Relaxed structures from a DFT study of a free-standing 0.57 nm diameter [10-10] nanowire of TaN (P-6m2); 12 atoms per repeat

They can include metastable forms, forms that only their symmetry keeps from distorting, and reference structures, such as a clean host or a free molecule. Many lattices were held, and may come from another functional.

A wire (6 N and 6 Ta atoms), relaxed in PBEsol:
12
Lattice="5.0874 0 0 0 16.8 0 0 -8.4 14.5492" pbc="T F F"
N 4.08 4.2 5.658
Ta 2.664 2.657 5.763
Ta 2.664 5.743 5.763
Ta 4.998 2.849 6.983
N 1.837 4.2 6.964
Ta 4.998 5.551 6.983
N 1.6 1.674 7.125
N 1.6 6.726 7.126
N 4.115 4.2 8.247
Ta 2.598 2.844 8.501
Ta 2.598 5.556 8.501
N 1.861 4.2 9.682

A wire (6 N and 6 Ta atoms), relaxed in r2SCAN:
12
Lattice="5.0874 0 0 0 16.8 0 0 -8.4 14.5492" pbc="T F F"
N 4.076 4.2 5.63
Ta 2.662 2.64 5.762
Ta 2.663 5.76 5.761
Ta 4.979 2.838 6.978
N 1.839 4.2 6.967
Ta 4.979 5.562 6.978
N 1.585 1.669 7.13
N 1.585 6.731 7.127
N 4.132 4.2 8.244
Ta 2.602 2.842 8.503
Ta 2.602 5.559 8.502
N 1.908 4.2 9.714
